Relaxed structures from a DFT study of PtF3 adsorbed on Si-terminated PtSi(011) (axes b < a < c)

They can include metastable forms and reference structures, such as a clean host or a free molecule. Learned potentials proposed many of the starting structures, and made any amorphous part.

A slab (F3Pt49Si48), relaxed in rev-vdW-DF2 with the first 48 atoms held:
100
Lattice="13.2958 0 0 -5.9615 11.8844 0 0 0 25" pbc="T T F"
Si 6.135 1.099 6
Si 12.101 1.52 6
Si 1.321 4.07 6
Si 7.286 4.491 6
Si -3.494 7.041 6
Si 2.472 7.462 6
Si 4.988 10.012 6
Si -2.342 10.433 6
Pt 3.877 0.831 6.859
Pt 8.06 2.352 6.859
Pt -0.938 3.802 6.859
Pt 3.245 5.323 6.859
Pt 7.544 6.773 6.859
Pt -1.569 8.294 6.859
Pt 2.729 9.744 6.859
Pt 6.912 11.265 6.859
Pt 10.164 0.376 7.21
Pt 1.167 1.826 7.21
Pt 5.35 3.347 7.21
Pt 9.648 4.797 7.21
Pt 0.535 6.318 7.21
Pt 4.834 7.768 7.21
Pt -4.279 9.289 7.21
Pt 0.019 10.739 7.21
Si 7.906 0.108 8.069
Si 10.422 2.658 8.069
Si 3.091 3.079 8.069
Si 5.607 5.629 8.069
Si -1.723 6.051 8.069
Si 0.793 8.601 8.069
Si 6.758 9.022 8.069
Si -4.021 11.572 8.069
Si 4.608 0.151 9.099
Si 7.124 2.701 9.099
Si -0.206 3.122 9.099
Si 2.31 5.672 9.099
Si 8.275 6.093 9.099
Si -2.505 8.643 9.099
Si 3.461 9.065 9.099
Si 5.977 11.615 9.099
Pt 0.567 0.984 9.958
Pt 4.866 2.433 9.958
Pt 9.049 3.955 9.958
Pt 0.051 5.405 9.958
Pt 4.234 6.926 9.958
Pt 8.533 8.376 9.958
Pt -0.58 9.897 9.958
Pt 3.719 11.347 9.958
Pt 2.128 3.417 10.237
Pt 6.948 0.467 10.26
Pt 11.174 1.97 10.267
Pt 6.375 4.944 10.262
Pt -2.678 6.413 10.267
Pt 1.544 7.919 10.255
Pt 5.805 9.38 10.272
Pt -3.266 10.879 10.264
Si 2.847 1.282 11.124
Si 8.943 1.636 11.117
Si -1.976 4.271 11.125
Si 4.111 4.635 11.054
Si 6.511 7.244 11.143
Si -0.693 7.59 11.114
Si 1.698 10.213 11.127
Si 7.795 10.555 11.123
Si -0.445 1.209 12.291
Si 5.565 1.632 12.287
Si 8.048 4.209 12.279
Si 0.688 4.603 12.277
Si 3.241 7.18 12.285
Si 9.194 7.602 12.29
Si -1.578 10.155 12.302
Si 4.392 10.54 12.296
Pt 10.531 0.977 13.043
Pt 5.707 3.964 12.984
Pt 10.015 5.409 13.05
Pt 0.879 6.938 12.994
Pt -3.891 9.917 13.048
Pt 1.539 2.397 13.059
Pt 2.966 4.891 13.092
Pt 5.208 8.338 13.092
Pt 0.4 11.344 13.068
Pt 7.849 1.912 13.199
Pt -1.243 3.392 13.206
Pt 7.253 6.386 13.241
Pt -1.807 7.854 13.197
Pt 2.428 9.341 13.203
Pt 6.681 10.795 13.208
Pt 3.596 0.476 13.26
Si 3.816 2.817 14.034
Si -0.997 5.694 14.143
Si 1.281 0.16 14.15
Si 9.781 3.152 14.166
Si 5.016 6.056 14.229
Si 7.499 8.667 14.167
Si 0.156 9.059 14.176
Si 2.677 11.632 14.166
F 3.919 3.187 15.663
Pt 3.447 5.468 15.771
F 2.873 7.308 15.926
F 1.953 4.804 16.912

A slab (F3Pt49Si48), relaxed in rev-vdW-DF2 with the first 48 atoms held:
100
Lattice="13.2958 0 0 -5.9615 11.8844 0 0 0 25" pbc="T T F"
Si 6.135 1.099 6
Si 12.101 1.52 6
Si 1.321 4.07 6
Si 7.286 4.491 6
Si -3.494 7.041 6
Si 2.472 7.462 6
Si 4.988 10.012 6
Si -2.342 10.433 6
Pt 3.877 0.831 6.859
Pt 8.06 2.352 6.859
Pt -0.938 3.802 6.859
Pt 3.245 5.323 6.859
Pt 7.544 6.773 6.859
Pt -1.569 8.294 6.859
Pt 2.729 9.744 6.859
Pt 6.912 11.265 6.859
Pt 10.164 0.376 7.21
Pt 1.167 1.826 7.21
Pt 5.35 3.347 7.21
Pt 9.648 4.797 7.21
Pt 0.535 6.318 7.21
Pt 4.834 7.768 7.21
Pt -4.279 9.289 7.21
Pt 0.019 10.739 7.21
Si 7.906 0.108 8.069
Si 10.422 2.658 8.069
Si 3.091 3.079 8.069
Si 5.607 5.629 8.069
Si -1.723 6.051 8.069
Si 0.793 8.601 8.069
Si 6.758 9.022 8.069
Si -4.021 11.572 8.069
Si 4.608 0.151 9.099
Si 7.124 2.701 9.099
Si -0.206 3.122 9.099
Si 2.31 5.672 9.099
Si 8.275 6.093 9.099
Si -2.505 8.643 9.099
Si 3.461 9.065 9.099
Si 5.977 11.615 9.099
Pt 0.567 0.984 9.958
Pt 4.866 2.433 9.958
Pt 9.049 3.955 9.958
Pt 0.051 5.405 9.958
Pt 4.234 6.926 9.958
Pt 8.533 8.376 9.958
Pt -0.58 9.897 9.958
Pt 3.719 11.347 9.958
Pt 1.536 7.9 10.239
Pt 6.935 0.457 10.258
Pt 11.181 1.962 10.301
Pt 2.135 3.44 10.269
Pt 6.356 4.944 10.255
Pt -2.674 6.415 10.26
Pt 5.806 9.391 10.259
Pt -3.268 10.884 10.26
Si 2.841 1.297 11.125
Si 8.934 1.633 11.071
Si -1.956 4.275 11.127
Si 4.126 4.602 11.119
Si 6.517 7.247 11.116
Si -0.688 7.585 11.12
Si 1.69 10.218 11.118
Si 7.795 10.556 11.121
Si 8.051 4.254 12.242
Si -0.481 1.239 12.292
Si 5.544 1.621 12.279
Si 0.708 4.595 12.279
Si 3.25 7.131 12.27
Si 9.219 7.617 12.29
Si -1.521 10.174 12.321
Si 4.349 10.57 12.328
Pt 1.532 2.415 13.043
Pt 5.706 3.974 13.011
Pt 10.049 5.428 13.046
Pt 0.895 6.878 13.033
Pt 5.238 8.366 13.034
Pt -3.891 9.924 13.042
Pt 10.459 0.968 13.142
Pt 7.824 1.99 13.098
Pt 2.452 9.243 13.086
Pt 3.609 0.431 13.2
Pt -1.238 3.411 13.239
Pt 3.009 4.862 13.203
Pt 7.264 6.395 13.193
Pt -1.773 7.871 13.211
Pt 6.674 10.84 13.192
Pt 0.521 11.343 13.193
Si 1.3 0.181 14.146
Si 3.831 2.721 14.149
Si 9.789 3.196 14.102
Si 4.968 6.113 14.145
Si 0.22 9.08 14.101
Si -0.995 5.702 14.172
Si 7.486 8.695 14.16
Si 8.599 0.003 14.461
F 3.175 10.697 15.435
Pt 8.283 3.136 15.762
F 8.4 1.014 15.882
F 7.986 5.038 15.927

A slab (F3Pt49Si48), relaxed in rev-vdW-DF2 with the first 48 atoms held:
100
Lattice="13.2958 0 0 -5.9615 11.8844 0 0 0 25" pbc="T T F"
Si 6.135 1.099 6
Si 12.101 1.52 6
Si 1.321 4.07 6
Si 7.286 4.491 6
Si -3.494 7.041 6
Si 2.472 7.462 6
Si 4.988 10.012 6
Si -2.342 10.433 6
Pt 3.877 0.831 6.859
Pt 8.06 2.352 6.859
Pt -0.938 3.802 6.859
Pt 3.245 5.323 6.859
Pt 7.544 6.773 6.859
Pt -1.569 8.294 6.859
Pt 2.729 9.744 6.859
Pt 6.912 11.265 6.859
Pt 10.164 0.376 7.21
Pt 1.167 1.826 7.21
Pt 5.35 3.347 7.21
Pt 9.648 4.797 7.21
Pt 0.535 6.318 7.21
Pt 4.834 7.768 7.21
Pt -4.279 9.289 7.21
Pt 0.019 10.739 7.21
Si 7.906 0.108 8.069
Si 10.422 2.658 8.069
Si 3.091 3.079 8.069
Si 5.607 5.629 8.069
Si -1.723 6.051 8.069
Si 0.793 8.601 8.069
Si 6.758 9.022 8.069
Si -4.021 11.572 8.069
Si 4.608 0.151 9.099
Si 7.124 2.701 9.099
Si -0.206 3.122 9.099
Si 2.31 5.672 9.099
Si 8.275 6.093 9.099
Si -2.505 8.643 9.099
Si 3.461 9.065 9.099
Si 5.977 11.615 9.099
Pt 0.567 0.984 9.958
Pt 4.866 2.433 9.958
Pt 9.049 3.955 9.958
Pt 0.051 5.405 9.958
Pt 4.234 6.926 9.958
Pt 8.533 8.376 9.958
Pt -0.58 9.897 9.958
Pt 3.719 11.347 9.958
Pt 5.8 9.369 10.233
Pt 6.951 0.472 10.267
Pt 11.17 1.973 10.259
Pt 2.131 3.436 10.278
Pt 6.359 4.941 10.267
Pt -2.68 6.411 10.261
Pt 1.543 7.913 10.268
Pt -3.253 10.882 10.269
Si 7.78 10.567 11.034
Si 2.859 1.304 11.124
Si 8.936 1.646 11.122
Si -1.974 4.274 11.127
Si 4.123 4.612 11.131
Si 6.529 7.229 11.121
Si -0.689 7.579 11.12
Si 1.689 10.216 11.124
Si -0.462 1.243 12.278
Si 5.536 1.667 12.293
Si 8.047 4.208 12.302
Si 0.719 4.6 12.297
Si 3.203 7.144 12.292
Si 9.205 7.577 12.286
Si -1.574 10.151 12.284
Si 4.345 10.555 12.261
Pt 5.2 8.337 12.944
Pt 10.517 0.982 13.028
Pt 5.732 3.979 13.046
Pt 0.891 6.923 13.044
Pt -3.908 9.884 13.012
Pt 1.523 2.388 13.108
Pt 10.02 5.406 13.062
Pt 6.672 10.807 13.089
Pt 0.39 11.355 13.057
Pt 3.594 0.452 13.222
Pt 7.832 1.906 13.208
Pt -1.247 3.402 13.212
Pt 3.005 4.852 13.217
Pt -1.791 7.859 13.202
Pt 2.418 9.334 13.199
Pt 7.257 6.414 13.259
Si 1.295 0.104 14.024
Si 4.955 6.146 14.144
Si 3.842 2.732 14.178
Si 9.776 3.131 14.178
Si -1.002 5.697 14.162
Si 7.557 8.684 14.182
Si 0.147 9.095 14.179
Si 2.668 11.626 14.161
F -5.102 11.773 15.618
Pt 6.622 10.016 15.768
F 5.292 8.64 16.103
F 5.593 11.457 16.701

A slab (F3Pt49Si48), relaxed in rev-vdW-DF2 with the first 48 atoms held:
100
Lattice="13.2958 0 0 -5.9615 11.8844 0 0 0 25" pbc="T T F"
Si 6.135 1.099 6
Si 12.101 1.52 6
Si 1.321 4.07 6
Si 7.286 4.491 6
Si -3.494 7.041 6
Si 2.472 7.462 6
Si 4.988 10.012 6
Si -2.342 10.433 6
Pt 3.877 0.831 6.859
Pt 8.06 2.352 6.859
Pt -0.938 3.802 6.859
Pt 3.245 5.323 6.859
Pt 7.544 6.773 6.859
Pt -1.569 8.294 6.859
Pt 2.729 9.744 6.859
Pt 6.912 11.265 6.859
Pt 10.164 0.376 7.21
Pt 1.167 1.826 7.21
Pt 5.35 3.347 7.21
Pt 9.648 4.797 7.21
Pt 0.535 6.318 7.21
Pt 4.834 7.768 7.21
Pt -4.279 9.289 7.21
Pt 0.019 10.739 7.21
Si 7.906 0.108 8.069
Si 10.422 2.658 8.069
Si 3.091 3.079 8.069
Si 5.607 5.629 8.069
Si -1.723 6.051 8.069
Si 0.793 8.601 8.069
Si 6.758 9.022 8.069
Si -4.021 11.572 8.069
Si 4.608 0.151 9.099
Si 7.124 2.701 9.099
Si -0.206 3.122 9.099
Si 2.31 5.672 9.099
Si 8.275 6.093 9.099
Si -2.505 8.643 9.099
Si 3.461 9.065 9.099
Si 5.977 11.615 9.099
Pt 0.567 0.984 9.958
Pt 4.866 2.433 9.958
Pt 9.049 3.955 9.958
Pt 0.051 5.405 9.958
Pt 4.234 6.926 9.958
Pt 8.533 8.376 9.958
Pt -0.58 9.897 9.958
Pt 3.719 11.347 9.958
Pt 6.955 0.475 10.268
Pt 11.174 1.97 10.26
Pt 2.139 3.444 10.266
Pt 6.358 4.936 10.27
Pt -2.67 6.41 10.262
Pt 1.547 7.908 10.26
Pt 5.785 9.375 10.268
Pt -3.279 10.877 10.295
Si 2.848 1.305 11.126
Si 8.942 1.641 11.123
Si -1.961 4.268 11.119
Si 4.123 4.607 11.114
Si 6.545 7.245 11.067
Si -0.68 7.582 11.124
Si 1.689 10.214 11.125
Si 7.776 10.561 11.113
Si -0.413 1.266 12.293
Si 5.525 1.652 12.293
Si 8.063 4.174 12.277
Si 0.739 4.64 12.293
Si 3.227 7.208 12.289
Si 9.243 7.583 12.263
Si -1.594 10.143 12.303
Si 4.38 10.596 12.258
Pt 10.543 1.01 13.032
Pt 1.57 2.471 13.048
Pt 10.046 5.391 13.042
Pt 5.233 8.435 13.021
Pt 0.397 11.355 13.042
Pt 5.722 3.942 13.096
Pt 7.293 6.354 13.136
Pt 0.924 6.936 13.07
Pt -3.932 9.862 13.139
Pt 3.571 0.416 13.197
Pt 7.834 1.914 13.21
Pt -1.221 3.413 13.206
Pt 3.069 4.911 13.231
Pt -1.775 7.85 13.21
Pt 2.432 9.368 13.21
Pt 6.708 10.881 13.17
Si 5.044 6.148 14.016
Si 7.481 8.6 14.114
Si 1.311 0.206 14.177
Si 3.818 2.705 14.185
Si 9.79 3.147 14.171
Si -0.986 5.694 14.17
Si 0.152 9.107 14.173
Si 2.682 11.655 14.159
F 5.054 6.59 15.645
Pt 5.78 8.724 15.697
F 6.065 10.656 15.81
F 5.54 8.653 17.639
